Relaxed surfaces of In7N35Lu27Zr (P3)

Miller indices refer to the conventional cell with roughly a = 8.9 Å, c = 13.9 Å. A slab's termination, or an adsorbate's site, needn't be the most stable one. Unless it was free, the lattice is the bulk crystal's, which may come from another functional.

A (10-11) slab (14 In, 54 Lu, 70 N and 2 Zr atoms), relaxed in r2SCAN with the first 51 atoms held:
140
Lattice="8.9523 0 0 4.4762 15.9158 0 0 0 28.6718" pbc="T T F"
Lu 5.767 12.983 11.916
N 3.845 1.846 12.035
Lu 6.394 6.379 12.058
Lu 5.754 3.102 12.344
N 7.662 14.503 12.369
N 8.313 7.854 12.458
Lu 9.583 15.748 12.637
In 10.232 9.049 12.703
N 7.028 11.356 12.718
N 7.672 4.599 12.753
Lu 8.952 12.442 12.904
N 7.033 1.311 13.042
Lu 9.592 5.841 13.026
Lu 8.952 2.567 13.314
N 10.871 13.973 13.32
N 2.556 7.31 13.423
Lu 12.777 15.214 13.598
N 1.921 4.058 13.723
In 4.476 8.5 13.664
N 10.232 10.812 13.693
Lu 12.149 11.888 13.865
N 1.284 0.775 14.003
Lu 3.837 5.3 13.993
Lu 3.197 2.029 14.281
N 5.756 6.77 14.391
N 5.088 13.428 14.397
In 7.671 7.969 14.636
N 4.476 10.263 14.647
Lu 7.041 14.667 14.574
N 5.116 3.515 14.69
Lu 6.393 11.35 14.829
N 4.476 0.233 14.971
Lu 7.034 4.762 14.96
Lu 6.395 1.489 15.249
N 8.324 12.884 15.272
N 8.952 6.236 15.36
Lu 10.233 14.135 15.528
In 10.872 7.43 15.601
N 7.67 9.734 15.625
N 8.312 2.978 15.659
Lu 9.57 10.817 15.801
Lu 1.278 4.222 15.928
N 12.169 15.58 15.946
Lu 0.64 0.943 16.213
N 11.598 12.4 16.24
N 3.197 5.696 16.328
Zr 4.476 13.552 16.482
N 2.559 2.438 16.622
In 5.116 6.892 16.57
N 10.868 9.199 16.584
Lu 3.839 10.271 16.765
In 10.757 12.443 7.728
N 5.454 1.427 7.82
N 10.37 10.464 7.812
N 9.318 13.955 7.818
Lu 7.273 2.541 7.989
Lu 10.874 15.401 8.125
N 9.952 7.169 8.177
Lu 2.508 8.661 8.209
N 9.097 3.81 8.412
Lu 1.854 5.278 8.536
N 8.397 0.795 8.607
N 4.532 9.796 8.711
N 12.215 13.652 8.713
Lu 1.332 2.032 8.926
In 6.111 11.14 8.944
N 3.905 6.643 9.043
Lu 5.09 14.718 9.112
N 3.238 3.4 9.324
Lu 5.672 7.964 9.285
N 2.605 0.243 9.526
Zr 4.462 1.514 9.568
Lu 5.025 4.78 9.579
N 7.536 9.462 9.652
In 9.382 10.629 9.69
N 6.384 13 9.712
Lu 8.35 14.073 9.773
Lu 8.875 7.488 9.937
N 6.952 6.179 9.978
N 6.43 2.947 10.132
Lu 8.298 4.283 10.393
N 10.215 15.639 10.38
N 10.837 8.916 10.58
In 3.704 10.187 10.682
N 9.581 12.426 10.748
Lu 7.677 0.931 10.758
N 10.222 5.626 10.865
Lu 11.495 13.507 10.889
Lu 3.112 6.966 11.075
N 0.664 2.346 11.162
Lu 2.548 3.647 11.416
N 4.494 15.024 11.375
N 5.077 8.353 11.544
Lu 1.978 0.368 11.669
N 4.479 5.083 11.817
In 6.989 9.564 11.751
N 3.842 11.918 11.762
Lu 4.475 3.768 16.887
N 6.306 15.033 16.942
Lu 3.836 0.461 17.131
N 5.686 11.893 17.21
N 6.397 5.16 17.329
Lu 7.687 13.078 17.415
N 5.733 1.879 17.578
In 8.316 6.319 17.61
N 5.141 8.65 17.598
Lu 7.081 9.708 17.757
N 9.559 14.58 17.83
Lu 7.668 3.241 17.884
Lu 11.479 15.809 18.116
N 9.582 4.58 18.272
N 8.955 11.285 18.25
Lu 10.903 12.439 18.519
N 8.921 1.359 18.687
In 2.528 5.748 18.696
N 8.343 8.102 18.654
Lu 10.345 9.161 18.651
Lu 1.964 2.644 18.817
N 3.283 10.684 19.043
N 12.77 13.979 19.033
Lu 5.796 15.269 19.089
N 3.828 3.994 19.158
N 3.176 0.814 19.366
Lu 5.135 11.919 19.356
N 2.563 7.588 19.513
Lu 5.026 2.126 19.695
In 5.65 5.185 19.685
Lu 4.428 8.633 19.655
N 7.052 13.454 19.682
Lu 8.858 14.847 19.932
N 6.925 3.405 20.114
N 6.553 10.178 20.098
Lu 8.243 11.734 20.276
N 6.382 0.265 20.399
N 5.804 7.047 20.486
Lu 7.484 8.189 20.59
N 10.088 13.119 20.61
Lu 8.03 1.692 20.67
In 8.855 4.808 20.757
Lu 11.76 14.273 20.982

A (10-11) slab (14 In, 54 Lu, 70 N and 2 Zr atoms), relaxed in r2SCAN with the first 56 atoms held:
140
Lattice="8.9523 0 0 4.4762 15.9158 0 0 0 29.2234" pbc="T T F"
Lu 11.52 13.505 11.949
N 9.587 2.394 12.067
Lu 3.197 6.918 12.059
Lu 2.558 3.641 12.343
N 4.476 15.046 12.364
N 5.116 8.39 12.454
Lu 1.919 0.368 12.647
In 7.033 9.589 12.703
N 3.842 11.894 12.72
N 4.476 5.137 12.756
Lu 5.767 12.983 12.883
N 3.845 1.846 13.002
Lu 6.394 6.379 13.025
Lu 5.754 3.102 13.311
N 7.662 14.503 13.337
N 8.313 7.854 13.426
Lu 9.583 15.748 13.605
N 7.672 4.599 13.721
In 10.232 9.049 13.67
N 7.028 11.356 13.685
Lu 8.952 12.442 13.871
N 7.033 1.311 14.01
Lu 9.592 5.841 13.994
Lu 8.952 2.567 14.281
N 10.871 13.973 14.287
N 2.556 7.31 14.391
In 4.476 8.5 14.631
Lu 12.777 15.214 14.565
N 1.921 4.058 14.69
N 10.232 10.812 14.66
Lu 12.149 11.888 14.832
N 1.284 0.775 14.97
Lu 3.837 5.3 14.96
Lu 3.197 2.029 15.248
N 5.756 6.77 15.358
N 5.088 13.428 15.365
Lu 7.041 14.667 15.542
In 7.671 7.969 15.603
N 4.476 10.263 15.615
N 5.116 3.515 15.658
Lu 6.393 11.35 15.797
N 4.476 0.233 15.938
Lu 7.034 4.762 15.927
Lu 6.395 1.489 16.217
N 8.324 12.884 16.239
N 8.952 6.236 16.328
Lu 10.233 14.135 16.496
N 8.312 2.978 16.627
In 10.872 7.43 16.568
N 7.67 9.734 16.593
Lu 9.57 10.817 16.768
Lu 1.278 4.222 16.896
N 12.169 15.58 16.913
Lu 0.64 0.943 17.181
N 11.598 12.4 17.207
N 3.197 5.696 17.295
N 7.179 10.956 7.696
In 8.691 12.276 7.926
N 6.748 7.678 8.174
Lu 8.243 9.108 8.235
N 6.134 4.42 8.449
Lu 7.713 5.816 8.534
N 10.251 10.477 8.665
N 5.386 1.24 8.835
N 9.227 13.95 8.807
Lu 7.068 2.574 8.87
N 9.694 7.217 9.034
In 11.946 11.697 9.017
Lu 10.877 15.268 9.108
N 9.069 3.954 9.311
Lu 2.488 8.524 9.279
N 8.401 0.731 9.568
Lu 1.893 5.283 9.559
N 4.371 10.028 9.635
In 6.215 11.251 9.558
N 12.281 13.566 9.716
Lu 1.263 2.053 9.84
Lu 5.695 7.987 9.948
N 3.749 6.738 9.957
Lu 5.138 14.74 10.105
N 3.169 3.405 10.241
Lu 5.066 4.736 10.269
N 2.558 0.259 10.516
Zr 4.412 1.479 10.554
N 7.655 9.448 10.569
N 6.378 12.997 10.715
In 9.48 10.68 10.763
Lu 8.332 14.089 10.82
N 7.049 6.177 10.876
N 6.397 2.886 11.146
Lu 8.886 7.477 11.087
Lu 8.266 4.217 11.388
N 10.209 15.571 11.365
N 10.854 8.93 11.529
Lu 7.632 0.948 11.675
N 10.235 5.649 11.821
In 3.85 10.105 11.75
N 9.601 12.451 11.769
Zr 4.48 13.543 17.425
N 2.538 2.399 17.601
In 5.128 6.821 17.597
N 10.838 9.194 17.588
Lu 3.85 10.218 17.714
Lu 4.48 3.816 17.903
N 6.37 15.027 17.885
Lu 3.832 0.472 18.115
N 6.428 5.11 18.218
N 5.711 11.85 18.156
Lu 7.671 13.073 18.384
In 8.307 6.264 18.637
N 5.121 8.618 18.568
N 5.739 1.894 18.695
Lu 7.035 9.684 18.694
Lu 7.708 3.194 18.836
N 9.584 14.557 18.958
Lu 11.592 15.803 19.072
N 9.586 4.518 19.167
N 8.958 11.316 19.285
N 8.957 1.281 19.402
Lu 10.977 12.507 19.368
N 8.305 8.09 19.645
Lu 10.312 9.18 19.648
N 12.855 13.949 19.611
Lu 1.829 2.637 19.72
In 2.483 5.702 19.746
N 3.242 10.724 19.994
Lu 5.678 15.289 19.984
N 3.712 3.925 20.128
Lu 5.041 11.975 20.274
N 3.19 0.777 20.409
N 2.517 7.577 20.494
Lu 4.39 8.602 20.625
Lu 4.841 2.261 20.684
N 7.051 13.464 20.688
Lu 8.689 14.86 20.931
N 6.483 10.209 21.027
In 5.935 5.092 21.101
Lu 8.063 11.623 21.223
N 5.786 7.101 21.502
Lu 7.434 8.271 21.568

A (10-12) slab (14 In, 54 Lu, 70 N and 2 Zr atoms), relaxed in r2SCAN with the first 60 atoms held:
140
Lattice="8.9523 0 0 0 20.8239 0 0 0 25.1523" pbc="T T F"
Lu 3.839 15.822 10.565
Lu 7.673 3.063 10.712
Lu 1.281 19.879 10.653
N 0 1.14 10.78
N 6.397 5.164 10.844
Lu 5.116 7.076 10.765
In 2.556 11.04 10.762
N 5.121 14.042 10.786
N 2.646 18.007 10.761
N 3.837 9.164 10.882
Lu 7.044 14.988 11.323
Zr 4.476 19.018 11.365
N 3.217 0.286 11.517
Lu 1.919 2.237 11.452
Lu 8.313 6.25 11.503
In 5.756 10.215 11.502
N 8.318 13.214 11.528
N 5.694 17.217 11.469
N 0.64 4.335 11.582
N 7.033 8.336 11.618
Lu 1.29 14.191 12.037
Lu 7.684 18.229 12.134
Lu 5.116 1.408 12.186
Lu 2.558 5.427 12.243
In 0 9.383 12.232
N 0 16.31 12.216
N 6.367 20.296 12.247
N 3.835 3.512 12.324
N 2.552 12.391 12.266
N 1.28 7.511 12.357
Lu 4.476 13.358 12.795
Lu 8.312 0.588 12.93
Lu 1.919 17.389 12.886
Lu 5.755 4.601 12.983
In 3.195 8.564 12.978
N 5.756 11.56 13.011
N 3.186 15.481 12.96
N 0.635 19.494 12.997
N 7.035 2.689 13.058
N 4.476 6.691 13.1
Lu 7.673 12.522 13.524
Lu 5.107 16.571 13.618
Lu 0 3.778 13.723
In 6.396 7.742 13.716
N 0 10.73 13.735
N 6.395 14.671 13.686
N 3.845 18.671 13.703
Lu 2.558 20.583 13.664
N 1.277 1.863 13.798
N 7.673 5.865 13.839
Lu 1.917 11.7 14.261
Lu 8.301 15.753 14.353
Lu 5.754 19.758 14.403
N 4.476 1.04 14.54
Lu 3.197 2.951 14.46
In 0.64 6.918 14.458
N 3.194 9.912 14.488
N 0.612 13.805 14.528
N 7.033 17.838 14.482
N 1.918 5.041 14.578
Lu 0.157 19.374 7.746
N 7.765 0.635 7.845
Lu 6.591 2.473 7.803
Lu 4.066 6.506 7.848
N 1.239 17.621 7.809
N 5.255 4.606 7.878
N 0.154 12.436 7.949
In 7.406 14.078 7.948
N 2.744 8.592 7.958
Lu 1.518 10.528 7.952
Lu 3.185 18.263 8.44
Lu 0.658 1.561 8.577
N 8.299 3.637 8.606
Lu 7.065 5.562 8.623
In 1.832 13.537 8.624
N 4.466 16.612 8.627
N 1.892 20.529 8.555
N 5.76 7.631 8.682
Lu 4.525 9.631 8.723
N 3.233 11.64 8.697
In 5.145 12.843 9.091
N 7.657 15.684 9.226
Lu 6.283 17.411 9.198
Lu 3.758 0.634 9.304
N 2.468 2.805 9.365
Lu 1.217 4.666 9.352
N 8.889 6.783 9.418
Lu 7.613 8.713 9.438
N 6.411 10.71 9.441
N 5.005 19.623 9.406
Lu 0.604 16.698 9.643
N 5.733 1.997 9.834
Lu 4.42 3.88 9.84
N 8.295 18.86 9.837
Lu 6.979 20.687 9.818
N 3.196 5.995 9.888
Lu 1.871 7.891 9.882
N 0.642 9.949 9.974
In 8.222 11.889 9.95
N 1.895 14.921 10.034
N 5.136 4.088 15.11
Lu 5.081 10.902 15.217
N 7.708 0.204 15.349
Lu 6.45 2.135 15.314
In 3.915 5.909 15.347
Lu 2.61 14.991 15.298
N 6.282 8.943 15.414
N 3.833 12.988 15.37
N 1.298 17.019 15.373
Lu 0.048 18.993 15.352
Lu 8.236 10.129 15.716
N 7.087 12.258 15.797
Lu 5.821 14.169 15.789
N 4.503 16.26 15.809
Lu 3.276 18.218 15.85
N 1.989 20.286 15.845
Lu 0.736 1.374 15.916
N 8.403 3.37 15.89
N 0.417 8.305 15.915
In 7.126 5.154 16.071
Lu 2.334 9.257 16.413
Zr 8.947 13.313 16.433
N 3.424 7.443 16.542
N 1.148 11.426 16.499
N 7.668 15.345 16.556
Lu 6.373 17.334 16.562
N 5.108 19.419 16.604
Lu 3.841 0.58 16.654
N 2.621 2.592 16.692
In 1.297 4.37 16.762
Lu 5.241 8.166 17.204
N 4.105 10.327 17.253
Lu 2.933 12.35 17.3
N 1.597 14.399 17.296
Lu 0.42 16.403 17.349
N 8.101 18.481 17.343
N 5.71 1.628 17.38
In 4.8 3.624 17.411
Lu 6.867 20.417 17.384
N 5.67 5.76 17.454

A (01-12) slab (14 In, 54 Lu, 70 N and 2 Zr atoms), relaxed in r2SCAN with the first 58 atoms held:
140
Lattice="8.9523 0 0 0 20.8239 0 0 0 26.7247" pbc="T T F"
N 7.035 1.655 11.259
In 1.92 7.532 11.339
N 8.318 10.534 11.313
Lu 3.208 16.362 11.437
Lu 6.394 3.844 11.584
N 2.557 18.739 11.57
N 5.756 6.206 11.717
Lu 7.673 12.593 11.783
N 7.122 15.023 11.807
Lu 1.919 0.107 11.882
N 1.277 2.481 11.999
N 2.552 11.357 12.05
In 5.116 8.359 12.078
Lu 6.396 17.202 12.189
Lu 0.64 4.67 12.323
N 5.76 19.558 12.304
N 0 7.034 12.451
Lu 1.917 13.416 12.52
N 1.218 15.812 12.515
Lu 5.116 0.928 12.627
N 4.476 3.308 12.736
In 8.314 9.185 12.821
N 5.756 12.188 12.795
Lu 0.631 18.019 12.923
N 0 20.383 13.046
Lu 3.837 5.494 13.063
N 3.197 7.859 13.191
Lu 5.094 14.246 13.255
N 4.476 16.654 13.335
Lu 8.312 1.757 13.361
N 7.672 4.131 13.474
N 0 12.998 13.541
In 2.556 10.01 13.557
Lu 3.825 18.838 13.656
N 3.217 0.385 13.815
Lu 7.034 6.319 13.801
N 6.394 8.683 13.93
Lu 8.315 15.066 14
Lu 2.558 2.576 14.104
N 7.662 17.483 14.078
N 1.921 4.957 14.215
In 5.756 10.835 14.297
N 3.194 13.836 14.273
Lu 7.041 19.67 14.404
N 6.367 1.199 14.545
Lu 1.278 7.145 14.541
N 0.64 9.503 14.672
Lu 2.568 15.91 14.747
Lu 5.754 3.401 14.844
N 1.919 18.294 14.805
N 5.116 5.782 14.958
In 0 11.651 15.044
N 6.392 14.654 15.006
Lu 1.281 20.484 15.133
N 0.635 2.032 15.26
Lu 4.476 7.971 15.278
N 3.837 10.333 15.409
Lu 5.767 16.706 15.461
N 2.059 8.798 6.134
N 3.11 9.054 6.408
Lu 0.362 8.814 8.086
N 8.727 10.852 8.366
Lu 8.128 13.047 8.563
Lu 3.701 9.614 8.854
N 7.596 15.449 8.864
Lu 6.876 17.656 9.009
In 1.183 5.106 9.071
N 7.671 8.076 9.075
N 3.141 11.695 9.1
In 4.523 5.649 9.332
Lu 2.559 13.919 9.296
N 6.256 19.946 9.255
Lu 5.598 1.359 9.464
N 1.829 16.288 9.603
N 5.065 3.508 9.723
N 1.885 8.828 9.655
Lu 7.037 10.159 9.672
N 6.496 12.562 9.793
Lu 1.286 18.501 9.776
N 0.636 0.018 10.055
Lu 5.875 14.784 10.055
Lu 8.941 2.145 10.21
Lu 1.259 11.046 10.209
N 0.657 13.403 10.249
N 5.242 17.114 10.246
N 8.382 4.468 10.398
In 7.542 6.529 10.398
N 5.01 9.674 10.5
Zr 0.051 15.599 10.498
Lu 4.567 19.331 10.468
N 3.95 0.835 10.724
N 8.362 17.902 10.747
Lu 3.302 3.077 10.87
Lu 4.482 11.851 10.951
Lu 7.695 20.143 10.974
N 2.515 5.359 11.09
N 3.809 14.171 11.06
Lu 8.939 4.244 15.594
N 5.041 19.231 15.736
N 8.377 6.527 15.83
In 3.16 12.526 15.784
N 0.629 15.559 15.83
Zr 4.421 0.505 15.985
Lu 7.707 8.786 16.127
Lu 8.798 17.54 16.066
N 3.812 2.786 16.171
N 7.123 11.028 16.247
N 8.203 19.985 16.298
Lu 7.569 1.328 16.443
Lu 3.178 5.049 16.416
N 2.58 7.311 16.606
N 3.771 16.494 16.557
N 6.918 3.619 16.708
Lu 3.17 18.49 16.719
In 6.312 13.647 16.806
N 2.617 0.039 16.886
Lu 6.318 5.866 16.907
Lu 1.936 9.583 16.926
N 1.355 11.808 17.009
N 5.694 8.117 17.095
Lu 1.901 2.183 17.164
Lu 5.081 10.454 17.284
N 7.023 17.319 17.273
N 1.303 4.398 17.361
N 4.522 12.604 17.493
Lu 6.525 19.364 17.524
N 5.789 0.854 17.601
Lu 0.696 6.691 17.665
In 0.658 14.573 17.674
N 0.09 8.845 17.815
Lu 5.27 3.043 17.959
Lu 8.405 11.47 17.989
N 4.646 5.29 18.122
N 7.832 13.509 18.252
Lu 4.072 7.586 18.407
In 4.046 15.285 18.363
N 3.461 9.746 18.515
Lu 2.842 12.253 18.735
N 2.263 14.266 18.958
In 6.96 16.023 19.133

A (10-10) slab (14 In, 54 Lu, 70 N and 2 Zr atoms), relaxed in r2SCAN with the first 60 atoms held:
140
Lattice="8.9523 0 0 0 13.8998 0 0 0 30.448" pbc="T T F"
Lu 5.116 8.699 12.118
N 5.116 12.901 12.115
N 5.088 4.818 12.203
Lu 3.197 3.215 12.488
N 3.217 7.452 12.507
Lu 3.197 11.423 12.487
Lu 1.281 5.987 12.846
In 1.28 0.169 12.856
N 1.28 2.191 12.862
N 1.277 10.204 12.855
N 8.324 4.77 13.231
Lu 8.312 8.706 13.225
N 8.313 12.906 13.225
Lu 6.393 3.215 13.592
N 6.367 7.452 13.6
Lu 6.394 11.423 13.593
In 4.476 0.158 13.963
N 4.476 2.176 13.963
Zr 4.476 5.943 13.963
N 4.476 10.207 13.963
N 2.646 4.818 14.313
Lu 2.558 8.699 14.331
N 2.556 12.901 14.333
Lu 0.618 3.221 14.701
N 0.635 7.476 14.698
Lu 0.64 11.424 14.702
In 7.671 0.167 15.071
N 7.67 2.19 15.075
Lu 7.684 5.989 15.063
N 7.672 10.207 15.068
N 5.694 4.818 15.373
Lu 5.754 8.699 15.44
N 5.756 12.901 15.441
Lu 3.839 3.215 15.809
N 3.845 7.452 15.782
Lu 3.837 11.423 15.809
In 1.92 0.167 16.176
N 1.916 2.19 16.173
Lu 1.919 5.989 16.191
N 1.921 10.207 16.178
N 0 4.77 16.547
Lu 0 8.705 16.547
N 0 12.906 16.547
Lu 7.044 3.221 16.936
N 7.033 7.476 16.922
Lu 7.034 11.424 16.916
In 5.116 0.169 17.284
N 5.121 2.191 17.281
Lu 5.107 5.987 17.289
N 5.116 10.204 17.288
N 3.186 4.77 17.661
Lu 3.197 8.706 17.654
N 3.197 12.906 17.655
Lu 1.29 3.221 18.005
N 1.284 7.476 18.022
Lu 1.278 11.424 18.025
In 8.314 0.167 18.395
N 8.318 2.19 18.394
Lu 8.301 5.989 18.388
N 8.312 10.207 18.396
N 0.791 12.727 7.806
N 1.204 4.626 7.916
Lu 1.031 8.631 7.873
Lu 8.533 3.371 8.109
In 5.495 0.406 8.22
N 6.897 1.806 8.256
N 8.342 7.486 8.318
Lu 8.056 11.472 8.252
Lu 6.451 6.028 8.606
N 6.259 10.143 8.709
In 8.844 0.426 8.855
N 4.697 4.787 9.003
Lu 4.486 8.85 9.003
N 4.237 12.916 8.959
Lu 2.658 3.52 9.07
N 2.47 7.744 9.136
Lu 2.238 11.911 9.092
N 0.775 2.206 9.426
Lu 0.709 6.013 9.45
N 0.53 10.192 9.449
N 7.694 4.727 9.822
Lu 7.6 8.771 9.946
N 7.54 12.798 9.955
Lu 5.833 3.175 10.09
N 5.715 7.458 10.228
Lu 5.607 11.541 10.226
N 3.906 2.222 10.518
Lu 3.877 5.982 10.632
In 3.599 0.23 10.691
N 3.824 10.116 10.701
N 1.982 4.757 10.991
Lu 1.888 8.762 11.032
N 1.89 12.821 11.119
Lu 0.071 3.17 11.32
Lu 8.895 11.511 11.408
N 8.935 7.449 11.488
In 6.969 0.177 11.653
N 7.071 2.209 11.722
Lu 7.094 5.951 11.785
N 7.042 10.185 11.854
N 6.397 4.787 18.711
Lu 6.348 8.772 18.699
N 6.362 12.948 18.726
Lu 4.562 3.243 19.091
N 4.487 7.482 19.05
Lu 4.416 11.518 19.105
N 2.632 2.228 19.543
Lu 2.605 6.056 19.482
N 2.501 10.198 19.5
In 2.431 0.188 19.654
Lu 0.648 8.797 19.926
N 0.602 12.905 19.879
N 0.628 4.809 19.966
N 7.731 7.419 20.329
Lu 7.672 11.542 20.306
Lu 7.829 3.155 20.38
In 5.626 0.254 20.644
Lu 5.797 6.056 20.582
N 5.749 10.223 20.645
N 5.815 2.289 20.731
N 3.818 12.913 20.862
N 3.927 4.833 21.136
Lu 3.803 8.927 21.084
Lu 2.077 3.219 21.351
N 1.909 7.199 21.407
Zr 8.865 5.996 21.464
N 8.792 10.122 21.506
Lu 1.78 11.381 21.476
N 0.306 2.079 21.788
N 7.221 4.86 21.889
Lu 6.963 8.847 21.919
In 8.583 0.18 22.035
N 6.85 12.949 21.981
N 5.084 7.507 22.208
Lu 4.926 11.734 22.295
Lu 5.216 3.422 22.379
N 3.32 10.442 22.529
Lu 3.413 6.322 22.66
N 3.366 2.52 23.014
In 2.136 0.909 23.363
